Relaxed point defects in NaBiS2 (I41/amd)

Each is one defect in a periodic cell, named by the atoms that it adds and removes. Nearby atoms may have rearranged, and its site needn't be the most stable one. Unless it was free, the lattice is the bulk crystal's, which may come from another functional.

One Bi vacancy (Bi15Na16S32, net moment 1.8 μB), relaxed in r2SCAN:
63
Lattice="-11.3137 0 0 0 -11.3137 0 16.9706 16.9706 11.689" pbc="T T T"
Bi -8.459 -8.512 0
Bi -2.855 -8.512 0
Na 0 -5.657 0
Bi -8.459 -2.802 0
Bi -2.855 -2.802 0
Na -5.657 0 0
S -8.498 -5.657 0.14
S -2.816 -5.657 0.14
S -8.477 0 0.101
S -2.836 0 0.101
Na 0 0 0.079
S -2.822 -2.832 2.813
S 2.822 -2.832 2.813
S -2.822 2.832 2.813
S 2.822 2.832 2.813
Bi -2.82 -5.657 2.925
Bi 2.82 -5.657 2.925
Na -5.657 -2.822 2.891
Na -5.657 2.822 2.891
S -5.657 -5.657 3.046
Na 0 -2.795 2.981
S -5.657 0 3.032
Bi -2.715 0 3.013
S 0 0 2.971
Bi 2.715 0 3.013
Na 0 2.795 2.981
S 0 -5.657 3.105
S -2.974 0 5.725
S 2.974 0 5.725
Bi 5.657 0 5.748
Na -2.811 -2.811 5.844
Na 2.811 -2.811 5.844
Na -2.811 2.811 5.844
Na 2.811 2.811 5.844
S -2.831 5.657 5.77
S 2.831 5.657 5.77
Bi 5.657 5.657 5.844
S 5.657 2.831 5.919
Bi 0 5.657 5.941
S 5.657 8.483 5.919
S 0 2.974 5.964
S 0 8.34 5.964
S 5.657 5.657 8.643
S 5.657 11.314 8.584
Bi 11.314 2.715 8.676
S 11.314 5.657 8.657
Bi 11.314 8.598 8.676
Na 2.795 11.314 8.708
Na 8.519 11.314 8.708
S 11.314 11.314 8.718
Bi 5.657 2.82 8.764
Na 2.822 5.657 8.798
Na 8.492 5.657 8.798
Bi 5.657 8.494 8.764
S 2.832 2.822 8.876
S 8.482 2.822 8.876
S 2.832 8.492 8.876
S 8.482 8.492 8.876
S 5.657 8.498 11.549
S 5.657 14.129 11.549
S 11.314 8.477 11.588
Na 11.314 11.314 11.61
S 11.314 14.15 11.588
